Relaxed surfaces of ZrThHf6O16 (P-42m)

Miller indices refer to the conventional cell with roughly a = 5.7 Å, c = 10.8 Å. A slab's termination, or an adsorbate's site, needn't be the most stable one. Unless it was free, the lattice is the bulk crystal's, which may come from another functional.

A (111) slab (18 Hf, 48 O, 3 Th and 3 Zr atoms), relaxed in r2SCAN with the first 24 atoms held:
72
Lattice="8.0811 0 0 4.0406 11.5452 0 0 0 25.7705" pbc="T T F"
O 2.032 4.098 11.626
O 6.049 4.098 11.626
O 8.081 10.102 11.595
O 4.041 10.024 11.802
Hf 4.041 0.528 12.417
Hf 6.03 6.078 12.366
Hf 10.132 6.078 12.366
Hf 8.081 0.507 12.474
O 8.081 6.513 12.529
O 4.041 6.56 12.546
O 2.02 0.957 12.61
O 6.061 0.957 12.61
O 5.95 8.078 13.113
O 10.212 8.078 13.113
O 4.041 2.502 13.174
O 8.081 2.494 13.197
Hf 2.02 2.944 13.352
Hf 6.061 2.944 13.352
Zr 4.041 8.717 13.352
Th 8.081 8.717 13.352
O 2.02 4.932 14.095
O 6.061 4.932 14.095
O 4.041 10.874 14.158
O 8.081 10.921 14.175
O 8.081 0.156 7.868
O 2.009 5.573 7.922
O 6.072 5.573 7.922
O 8.081 11.49 7.986
O 4.041 7.934 8.484
O 8.081 7.966 8.479
O 2.032 2.372 8.644
O 6.05 2.372 8.644
Hf 6.093 7.371 8.66
Hf 10.07 7.371 8.66
Hf 4.041 1.774 8.758
Hf 8.081 1.862 8.787
O 4.041 3.847 9.415
O 8.081 3.902 9.424
O 6.171 9.443 9.369
O 9.991 9.443 9.369
Th 4.041 10.15 9.433
Hf 2.033 4.346 9.494
Hf 6.049 4.346 9.494
Zr 8.081 10.139 9.45
O 6.06 6.401 10.342
O 10.102 6.401 10.342
O 4.041 0.791 10.397
O 8.081 0.83 10.433
O 2.05 2.681 15.366
O 6.031 2.681 15.366
O 4.041 8.612 15.428
O 8.081 8.541 15.56
Hf 1.991 4.756 16.233
Hf 6.09 4.756 16.233
O 8.081 5.272 16.223
Hf 4.041 10.667 16.236
O 4.041 5.324 16.323
Hf 8.081 10.598 16.351
O 6.079 11.127 16.392
O 10.083 11.127 16.392
Hf 2.029 1.672 17.009
Hf 6.052 1.672 17.009
O 8.081 1.124 17.089
O 4.041 1.07 17.194
Zr 8.081 7.435 17.17
O 6.188 6.665 17.303
O 9.975 6.665 17.303
Th 4.041 7.461 17.337
O 2.008 3.479 17.772
O 6.073 3.479 17.772
O 8.081 9.266 17.913
O 4.041 9.518 17.872

A (110) slab (18 Hf, 48 O, 3 Th and 3 Zr atoms), relaxed in r2SCAN with the first 24 atoms held:
72
Lattice="8.0811 0 0 0 10.8151 0 0 0 25.8318" pbc="T T F"
O 4.041 0.682 11.851
Hf 4.041 2.817 11.931
O 4.041 4.931 11.949
Hf 0 2.817 11.991
O 2.02 3.286 11.961
O 6.061 3.286 11.961
O 0 4.931 11.973
Hf 2.02 5.408 11.961
Hf 6.061 5.408 11.961
O 2.02 7.529 11.961
O 6.061 7.529 11.961
O 0 0.682 12.071
Zr 0 0 13.981
Th 4.041 0 13.981
O 0 2.303 13.981
O 4.041 2.352 13.981
O 2.008 5.884 13.981
O 6.073 5.884 13.981
Hf 1.99 7.998 13.981
Hf 6.091 7.998 13.981
O 0 8.512 13.981
O 4.041 8.463 13.981
O 1.91 10.133 13.981
O 6.171 10.133 13.981
O 0 1.02 7.741
O 4.041 5.036 7.73
O 0 5.086 7.7
O 2.039 3.33 7.78
O 6.042 3.33 7.78
O 4.041 0.825 7.963
Hf 0 2.909 8.043
Hf 2.039 5.544 8.039
Hf 6.042 5.544 8.039
O 2.059 7.474 7.993
O 6.022 7.474 7.993
Hf 4.041 2.782 8.056
Zr 4.041 0.028 9.812
Th 0 0.064 9.754
O 4.041 2.437 9.94
O 0 2.498 9.948
Hf 2.05 8.069 9.911
Hf 6.032 8.069 9.911
O 0 8.535 9.928
O 2.116 10.185 9.85
O 5.965 10.185 9.85
O 2.028 5.82 9.959
O 6.054 5.82 9.959
O 4.041 8.593 9.976
O 0 0.581 15.973
Hf 0 2.806 16.001
O 0 4.926 16.018
O 2.008 7.639 15.967
O 6.073 7.639 15.967
O 4.041 0.552 16.127
Hf 4.041 2.787 16.123
O 2.033 3.294 16.053
O 6.048 3.294 16.053
O 4.041 4.908 16.087
Hf 2.02 5.406 16.082
Hf 6.062 5.406 16.082
O 0 2.289 17.941
Hf 2.044 8.028 17.859
Hf 6.037 8.028 17.859
Zr 4.041 0.139 18.044
O 2.015 6.107 17.986
O 6.067 6.107 17.986
O 4.041 8.505 18.009
O 4.041 2.094 18.061
O 0 8.588 18.089
Th 0 0.2 18.177
O 2.153 10.266 18.462
O 5.928 10.266 18.462

A (101) slab (18 Hf, 48 O, 3 Th and 3 Zr atoms), relaxed in r2SCAN with the first 32 atoms held:
72
Lattice="5.7142 0 0 0 12.2319 0 0 0 30.4256" pbc="T T F"
O 1.42 1.027 12.445
O 2.857 3.987 12.403
O 1.351 6.921 12.425
O 2.857 10.308 12.511
O 4.294 1.87 12.89
O 0 4.857 12.862
O 0 11.133 12.947
O 4.364 8.127 13.063
Hf 0 0.777 13.938
Hf 4.307 3.745 13.866
Zr 0 6.893 13.938
Hf 4.307 10.041 14.01
O 4.364 5.659 14.813
O 0 2.653 14.929
O 0 8.929 15.014
O 4.294 11.916 14.986
O 1.42 0.527 15.431
O 2.857 3.478 15.365
O 1.351 6.865 15.451
O 2.857 9.798 15.473
Hf 1.407 2.39 16.43
Th 2.857 5.558 16.464
Hf 1.407 8.726 16.498
Hf 2.857 11.674 16.464
O 2.857 1.318 17.455
O 1.351 4.251 17.478
O 1.42 10.59 17.497
O 2.857 7.638 17.563
O 0 2.188 17.915
O 4.294 11.432 17.942
O 0 8.464 17.999
O 4.364 5.458 18.115
O 5.563 7.824 7.847
O 4.475 4.728 7.924
O 5.589 1.679 8.004
O 4.403 10.908 7.998
Zr 5.588 9.538 8.828
Hf 4.526 6.425 8.903
Hf 4.434 0.383 9.007
Hf 5.531 3.383 8.963
O 4.207 2.462 10.019
O 0.094 5.475 9.976
O 4.518 8.436 10.035
O 1.496 9.682 10.147
O 2.886 6.223 10.227
O 5.65 11.721 10.157
O 2.794 0.308 10.326
O 1.397 3.25 10.347
Hf 2.802 2.132 11.426
Hf 1.454 5.09 11.405
Th 2.807 8.273 11.389
Hf 1.45 11.413 11.44
Hf 4.332 1.111 18.928
Zr 0.007 4.173 19.036
Hf 4.351 7.323 19.041
Hf 5.647 10.322 18.958
O 4.397 2.959 20.022
O 5.669 12.175 20.022
O 4.326 9.183 20.104
O 5.669 6.126 20.156
O 1.426 10.05 20.298
O 2.894 0.836 20.378
O 1.498 4.047 20.387
O 2.913 7.019 20.419
Hf 1.57 12.036 21.342
Hf 2.674 9.086 21.413
Hf 1.547 6.115 21.456
Th 2.793 2.913 21.747
O 1.334 1.422 22.429
O 1.466 7.84 22.387
O 2.711 10.775 22.4
O 2.471 4.843 22.671
